Relaxed point defects in PtMo2O8 (C2/c)

Each is one defect in a periodic cell, named by the atoms that it adds and removes. Nearby atoms may have rearranged, and its site needn't be the most stable one. Unless it was free, the lattice is the bulk crystal's, which may come from another functional.

N in place of one O atom (Mo16NO63Pt8, charge +1), loosely relaxed in r2SCAN:
88
Lattice="-0.1429 0 9.7283 9.2863 0 4.8255 0 11.6763 0" pbc="T T T"
Pt -0.015 3.792 1.215
Mo 2.327 6.964 1.305
O 3.463 8.185 1.918
O 3.416 10.935 1.958
O 3.206 5.398 2.33
O 1.581 0.617 2.57
O 1.078 3.781 2.848
O 1.191 6.56 2.884
O 1.149 9.378 2.939
Pt 4.67 2.03 3.539
Mo 2.315 10.567 3.547
Pt -0.054 7.915 3.642
Mo 2.31 4.732 3.72
Mo 6.922 10.589 3.829
O 3.445 3.46 4.204
O 8.102 9.374 4.302
O 3.424 0.692 4.363
O 8.185 3.775 4.398
O 8.053 6.554 4.371
O 3.507 9.568 4.421
O 7.806 0.461 4.768
O 3.172 6.281 4.787
O 6.041 5.375 4.901
O 1.389 11.232 4.931
O 5.682 2.06 5.309
O 1.174 5.104 5.321
O 1.047 7.901 5.278
O 5.79 8.167 5.34
O 5.81 10.922 5.333
O 1.151 2.353 5.365
Mo 2.281 1.121 5.938
Mo 6.912 6.93 5.956
Pt 4.566 9.565 6.08
Mo 6.905 1.145 6.193
Mo 2.248 6.926 6.173
O 3.537 2.069 6.818
O 8.06 2.346 6.757
O 7.994 5.127 6.797
O 8.123 7.912 6.836
O 3.365 8.159 6.803
O 3.337 10.939 6.822
O 3.112 5.371 7.216
O 7.786 11.204 7.175
O 1.364 0.49 7.342
O 5.983 6.294 7.339
O 0.972 3.772 7.715
O 5.651 9.578 7.723
O 5.773 0.71 7.753
O 1.101 6.552 7.751
O 1.066 9.365 7.827
O 5.745 3.474 7.878
Mo 6.874 4.738 8.386
Mo 2.213 10.585 8.386
Pt 4.499 2.044 8.537
Mo 2.183 4.734 8.606
Mo 6.872 10.567 8.562
O 3.301 0.646 9.189
O 3.296 3.488 9.195
O 8.11 3.773 9.245
O 7.991 6.556 9.226
O 8.029 9.38 9.18
O 3.397 9.613 9.311
O 7.643 0.599 9.529
O 3.077 6.312 9.635
O 5.977 5.39 9.784
O 1.285 11.281 9.809
O 1.067 2.357 10.25
O 1.068 5.15 10.183
O 0.958 7.927 10.16
O 5.743 8.191 10.192
O 5.771 10.979 10.179
O 5.091 1.986 10.54
Mo 2.203 1.078 10.773
Mo 6.859 6.956 10.806
Pt 9.187 3.779 10.887
Pt 4.529 9.606 10.93
Mo 6.969 0.916 11.134
N 3.911 1.954 11.34
O 7.917 2.346 11.541
O 7.957 5.137 11.652
O 8.076 7.921 11.693
O 7.84 11.267 12.045
O 5.951 6.314 12.201
O 5.678 9.627 12.536
O 5.741 3.488 12.636
O 5.748 0.607 12.654
Mo 6.829 4.745 13.24
Pt 9.155 7.905 13.342

N in place of one O atom (Mo16NO63Pt8, charge +3), loosely relaxed in r2SCAN:
88
Lattice="-0.1429 0 9.7283 9.2863 0 4.8255 0 11.6763 0" pbc="T T T"
Mo 2.354 7.002 1.31
O 3.48 8.251 1.903
O 3.415 11.053 1.938
O 3.208 5.406 2.325
O 1.472 0.598 2.577
O 1.057 3.806 2.844
O 1.214 6.581 2.888
O 1.171 9.399 2.947
Pt 4.7 2.05 3.488
Pt -0.041 7.924 3.642
Mo 2.334 10.575 3.557
Mo 2.308 4.741 3.707
Mo 6.959 10.591 3.89
O 3.447 3.436 4.171
O 3.444 0.711 4.336
O 8.112 9.358 4.344
O 8.177 3.783 4.389
O 8.067 6.559 4.366
O 3.539 9.575 4.401
O 7.794 0.475 4.776
O 3.185 6.263 4.788
O 6.047 5.378 4.874
O 1.419 11.224 4.948
O 5.661 2.076 5.271
O 1.152 2.361 5.338
O 1.173 5.114 5.308
O 1.068 7.909 5.274
O 5.807 8.166 5.322
O 5.814 10.925 5.344
Mo 2.287 1.149 5.893
Pt 9.238 3.813 6.043
Mo 6.933 6.934 5.954
Pt 4.595 9.543 6.068
Mo 6.861 1.171 6.209
Mo 2.262 6.925 6.163
O 3.534 2.093 6.799
O 8.004 2.381 6.755
O 7.979 5.13 6.794
O 8.135 7.914 6.837
O 3.391 8.149 6.798
O 3.371 10.93 6.789
O 3.109 5.362 7.231
O 7.777 11.247 7.17
O 1.4 0.494 7.325
O 5.989 6.293 7.325
O 0.962 3.779 7.703
O 1.112 6.559 7.749
O 5.659 9.595 7.727
O 5.736 0.746 7.756
O 1.107 9.356 7.825
O 5.67 3.484 7.911
Mo 2.267 10.584 8.287
Mo 6.83 4.745 8.398
Pt 4.411 2.062 8.541
Pt -0.115 7.906 8.521
Mo 2.153 4.754 8.603
Mo 6.886 10.588 8.557
O 3.231 0.633 9.204
O 7.984 6.586 9.225
O 8.043 9.406 9.159
O 3.208 3.458 9.255
O 8.075 3.789 9.25
O 3.388 9.681 9.333
O 7.736 0.6 9.532
O 3.073 6.323 9.644
O 5.962 5.429 9.783
O 1.106 11.222 9.761
O 1.053 5.154 10.187
O 0.968 7.939 10.168
O 5.751 8.266 10.218
O 5.827 11.06 10.204
O 1.016 2.338 10.276
O 4.918 2.048 10.569
Mo 1.904 0.882 10.67
Mo 6.866 7.004 10.805
Pt 9.187 3.793 10.874
Pt 4.548 9.689 10.936
Mo 7.224 0.762 11.215
N 3.918 1.941 11.361
O 8.013 2.291 11.567
O 7.959 5.141 11.638
O 8.098 7.936 11.696
O 8.065 11.158 12.093
O 5.969 6.338 12.192
O 5.711 9.7 12.531
O 5.85 0.665 12.6
O 5.766 3.482 12.564
Mo 6.832 4.757 13.224

N in place of one O atom (Mo16NO63Pt8, atomic moments summing to 0.7 μB), loosely relaxed in r2SCAN:
88
Lattice="-0.1429 0 9.7283 9.2863 0 4.8255 0 11.6763 0" pbc="T T T"
Mo 2.34 6.944 1.318
O 3.467 8.176 1.916
O 3.416 10.956 1.946
O 3.529 2.057 1.975
O 3.21 5.373 2.356
O 1.421 0.471 2.503
O 1.069 3.777 2.854
O 1.197 6.544 2.887
O 1.16 9.324 2.959
Mo 2.306 10.569 3.526
Pt 4.601 2.024 3.632
Mo 2.291 4.726 3.746
Pt -0.048 7.895 3.652
Mo 6.982 10.573 3.727
O 3.402 3.479 4.344
O 8.108 9.344 4.327
N 3.408 0.677 4.359
O 8.159 3.772 4.403
O 8.062 6.556 4.381
O 3.507 9.604 4.434
O 7.846 0.462 4.766
O 3.175 6.288 4.787
O 6.035 5.396 4.91
O 1.371 11.244 4.922
O 5.705 2.065 5.269
O 1.09 2.36 5.348
O 1.153 5.138 5.317
O 1.051 7.904 5.292
O 5.809 8.196 5.345
O 5.811 10.986 5.29
Mo 6.925 6.952 5.944
Mo 2.18 1.126 5.994
Pt 9.257 3.788 6.04
Pt 4.597 9.616 6.07
Mo 6.932 1.113 6.16
Mo 2.267 6.943 6.18
O 8.046 2.355 6.756
O 8.014 5.139 6.804
O 8.141 7.909 6.842
O 3.397 8.17 6.783
O 3.34 10.967 6.828
O 3.426 2.07 6.864
O 3.136 5.373 7.221
O 7.814 11.225 7.194
O 6.004 6.308 7.34
O 1.304 0.437 7.386
O 5.795 0.708 7.728
O 0.993 3.778 7.715
O 5.694 9.61 7.707
O 5.746 3.5 7.776
O 1.126 6.545 7.754
O 1.097 9.323 7.797
Mo 6.863 4.742 8.377
Mo 2.217 10.556 8.4
Pt 4.545 2.057 8.487
Pt -0.117 7.898 8.519
Mo 2.215 4.728 8.61
Mo 6.912 10.57 8.593
O 3.305 0.698 9.248
O 3.332 3.486 9.209
O 7.982 6.544 9.24
O 8.037 9.341 9.191
O 8.087 3.781 9.262
O 3.436 9.597 9.287
O 7.781 0.47 9.627
O 3.101 6.291 9.652
O 5.958 5.385 9.773
O 1.3 11.201 9.802
O 5.642 2.068 10.126
O 1.032 2.342 10.224
O 1.082 5.133 10.183
O 0.98 7.907 10.158
O 5.743 8.187 10.206
O 5.772 10.97 10.162
Mo 2.158 1.108 10.809
Mo 6.86 6.949 10.815
Pt 9.181 3.798 10.9
Pt 4.531 9.611 10.924
Mo 6.862 1.115 11.017
O 7.976 2.356 11.615
O 7.947 5.151 11.672
O 8.078 7.913 11.703
O 7.746 11.224 12.062
O 5.933 6.315 12.205
O 5.73 0.705 12.595
O 5.687 3.529 12.632
O 5.624 9.61 12.564
Mo 6.798 4.738 13.241

N in place of one O atom (Mo16NO63Pt8, charge +2, atomic moments summing to 0.8 μB), loosely relaxed in r2SCAN:
88
Lattice="-0.1429 0 9.7283 9.2863 0 4.8255 0 11.6763 0" pbc="T T T"
Mo 2.334 6.98 1.309
O 3.464 8.217 1.912
O 3.409 10.998 1.951
O 3.208 5.401 2.329
O 1.51 0.599 2.584
O 1.064 3.796 2.857
O 1.199 6.57 2.887
O 1.157 9.385 2.946
Pt 4.691 2.035 3.522
Pt -0.052 7.917 3.645
Mo 2.322 10.564 3.559
Mo 2.315 4.735 3.716
Mo 6.935 10.591 3.86
O 3.45 3.448 4.184
O 3.425 0.701 4.346
O 8.104 9.366 4.317
O 8.188 3.773 4.397
O 8.063 6.556 4.369
O 3.526 9.563 4.408
O 7.801 0.463 4.776
O 3.178 6.273 4.789
O 6.049 5.37 4.889
O 1.404 11.214 4.947
O 5.677 2.062 5.308
O 1.143 2.354 5.346
O 1.177 5.109 5.321
O 1.053 7.905 5.279
O 5.797 8.155 5.328
O 5.813 10.912 5.34
Mo 2.282 1.139 5.907
Mo 6.924 6.924 5.954
Pt 9.256 3.805 6.05
Pt 4.583 9.541 6.071
Mo 6.888 1.154 6.209
Mo 2.249 6.922 6.169
O 3.528 2.072 6.802
O 8.042 2.357 6.766
O 7.987 5.122 6.796
O 8.127 7.908 6.838
O 3.373 8.151 6.804
O 3.362 10.926 6.798
O 3.116 5.365 7.226
O 7.784 11.212 7.174
O 1.383 0.483 7.33
O 5.988 6.285 7.332
O 0.973 3.774 7.713
O 5.652 9.575 7.726
O 5.755 0.715 7.757
O 1.107 6.555 7.75
O 1.085 9.367 7.833
O 5.709 3.469 7.905
Mo 2.256 10.587 8.313
Mo 6.847 4.737 8.399
Pt 4.455 2.041 8.538
Pt -0.124 7.906 8.518
Mo 2.179 4.741 8.607
Mo 6.875 10.57 8.558
O 3.261 0.624 9.186
O 3.261 3.471 9.225
O 7.982 6.569 9.229
O 8.032 9.388 9.174
O 8.093 3.783 9.252
O 3.379 9.65 9.33
O 7.681 0.595 9.529
O 3.073 6.317 9.641
O 5.965 5.407 9.788
O 1.185 11.262 9.785
O 1.064 5.152 10.19
O 0.96 7.933 10.164
O 5.739 8.224 10.211
O 5.797 11.01 10.192
O 1.077 2.364 10.295
O 5.023 1.987 10.542
Mo 2.017 0.942 10.712
Mo 6.859 6.979 10.81
Pt 9.189 3.788 10.884
Pt 4.533 9.646 10.936
Mo 7.083 0.839 11.176
N 3.929 1.938 11.341
O 7.953 2.322 11.546
O 7.961 5.141 11.65
O 8.085 7.929 11.694
O 7.947 11.225 12.063
O 5.96 6.322 12.202
O 5.693 9.657 12.533
O 5.791 0.615 12.638
O 5.761 3.476 12.608
Mo 6.835 4.742 13.234

N in place of one O atom (Mo32NO127Pt16, charge -1), loosely relaxed in r2SCAN:
176
Lattice="9.2148 0 9.6896 9.5007 0 -9.767 9.3578 11.6763 -0.0387" pbc="T T T"
O 13.014 2.04 -7.795
O 17.718 7.908 -7.8
O 12.709 5.376 -7.417
O 17.39 11.211 -7.434
O 10.86 0.457 -7.31
O 15.576 6.304 -7.3
O 10.577 3.771 -6.926
O 15.256 9.609 -6.937
Mo 16.449 4.728 -6.26
Pt 18.816 7.905 -6.16
Mo 21.178 10.605 -6.21
Pt 14.087 2.005 -6.137
Mo 11.795 4.715 -6.024
Mo 16.475 10.562 -6.045
N 12.811 0.666 -5.404
O 12.926 3.49 -5.444
O 17.555 6.547 -5.396
O 17.6 9.333 -5.445
O 12.993 9.606 -5.355
O 8.323 3.765 -5.328
O 7.993 0.455 -4.965
O 12.675 6.287 -4.986
O 15.531 5.377 -4.864
O 20.18 11.177 -4.846
O 15.208 2.032 -4.509
O 10.638 2.377 -4.451
O 19.902 7.896 -4.514
O 15.337 10.965 -4.471
O 10.661 5.124 -4.449
O 15.298 8.18 -4.431
Mo 11.785 1.126 -3.839
Mo 16.422 6.94 -3.839
Pt 9.421 3.766 -3.686
Pt 14.089 9.613 -3.715
Mo 7.084 1.101 -3.57
Mo 11.762 6.934 -3.593
O 8.209 2.332 -2.976
O 17.553 2.342 -3.021
O 17.519 5.129 -2.97
O 12.883 8.173 -3.001
O 22.246 8.168 -3.017
O 12.84 10.966 -2.96
O 22.221 10.964 -2.98
O 12.984 2.096 -2.915
O 8.156 5.125 -2.918
O 17.638 7.893 -2.936
O 17.315 11.21 -2.57
O 12.641 5.373 -2.547
O 10.843 0.417 -2.412
O 15.506 6.293 -2.439
O 19.979 6.533 -2.055
O 15.184 9.605 -2.072
O 5.942 0.696 -2
O 15.305 0.707 -2.032
O 15.259 3.493 -1.991
O 10.515 3.763 -2.048
O 10.624 6.536 -2.019
O 10.587 9.321 -1.985
O 19.926 9.315 -2.021
O 5.904 3.485 -1.949
Mo 7.023 4.727 -1.357
Mo 16.376 4.731 -1.399
Mo 11.705 10.562 -1.387
Mo 21.025 10.587 -1.442
Pt 14.054 2.057 -1.269
Pt 9.379 7.891 -1.258
Pt 18.732 7.884 -1.294
Pt 4.69 2.044 -1.24
Mo 11.725 4.726 -1.152
Mo 21.081 4.72 -1.198
Mo 16.403 10.562 -1.177
Mo 25.773 10.568 -1.211
O 12.85 3.495 -0.551
O 17.523 9.324 -0.582
O 3.435 0.693 -0.495
O 12.809 0.707 -0.506
O 3.487 3.484 -0.526
O 8.243 3.769 -0.465
O 17.595 3.77 -0.508
O 8.13 6.543 -0.496
O 17.479 6.535 -0.532
O 8.182 9.333 -0.537
O 12.923 9.604 -0.493
O 22.263 9.633 -0.528
O 21.96 6.29 -0.159
O 7.915 0.454 -0.097
O 17.29 0.463 -0.135
O 12.601 6.294 -0.117
O 6.115 5.382 0.037
O 15.46 5.372 -0.002
O 10.775 11.202 -0.008
O 20.139 11.221 -0.011
O 19.827 7.894 0.345
O 5.782 2.053 0.403
O 15.153 2.059 0.376
O 19.894 2.348 0.397
O 10.584 5.129 0.416
O 19.942 5.129 0.37
O 10.472 7.903 0.383
O 15.226 8.174 0.442
O 24.586 8.186 0.403
O 15.26 10.966 0.392
O 24.63 10.972 0.357
O 10.543 2.342 0.46
Mo 16.342 6.937 1.038
Mo 2.277 1.09 1.091
Mo 11.661 1.1 1.052
Pt 18.694 3.777 1.128
Mo 6.995 6.95 1.079
Pt 23.37 9.626 1.103
Pt 9.334 3.779 1.176
Mo 21.051 6.94 1.236
Pt 14.011 9.617 1.152
Mo 7 1.099 1.3
Mo 16.373 1.105 1.258
Mo 11.69 6.948 1.278
O 22.169 8.183 1.823
O 12.882 2.058 1.95
O 8.125 2.337 1.887
O 17.494 2.343 1.855
O 8.094 5.138 1.933
O 17.448 5.129 1.898
O 17.563 7.895 1.928
O 12.818 8.174 1.865
O 12.752 10.959 1.901
O 22.127 10.971 1.877
O 12.568 5.375 2.315
O 17.245 11.211 2.293
O 15.431 6.288 2.434
O 10.749 0.454 2.453
O 15.232 0.702 2.829
O 10.431 3.774 2.815
O 10.556 6.545 2.848
O 19.91 6.538 2.806
O 19.866 9.324 2.85
O 15.109 9.602 2.79
O 5.859 0.677 2.863
O 5.85 3.507 2.911
O 15.191 3.487 2.876
O 10.542 9.333 2.941
Mo 20.987 10.563 3.441
Mo 16.318 4.72 3.472
Pt 13.981 2.051 3.587
Pt 18.66 7.886 3.567
Mo 11.653 4.728 3.707
Mo 16.327 10.559 3.685
O 12.733 0.699 4.344
O 12.773 3.489 4.301
O 17.416 6.532 4.33
O 17.45 9.321 4.28
O 8.17 3.76 4.397
O 12.868 9.54 4.396
O 7.849 0.447 4.761
O 12.531 6.291 4.751
O 20.074 11.21 4.836
O 15.4 5.365 4.864
O 15.078 2.061 5.229
O 19.757 7.893 5.206
O 10.471 2.34 5.318
O 10.514 5.127 5.278
O 15.163 8.162 5.313
O 15.195 10.954 5.261
Mo 11.592 1.103 5.913
Mo 16.279 6.929 5.909
Pt 9.263 3.776 6.034
Pt 13.952 9.602 6.034
Mo 11.619 6.944 6.144
Mo 6.933 1.099 6.155
O 12.812 2.056 6.807
O 17.497 7.897 6.795
O 12.496 5.369 7.178
O 17.18 11.216 7.159
O 10.676 0.451 7.299
O 15.35 6.293 7.3
O 10.36 3.768 7.676
O 15.056 9.612 7.676
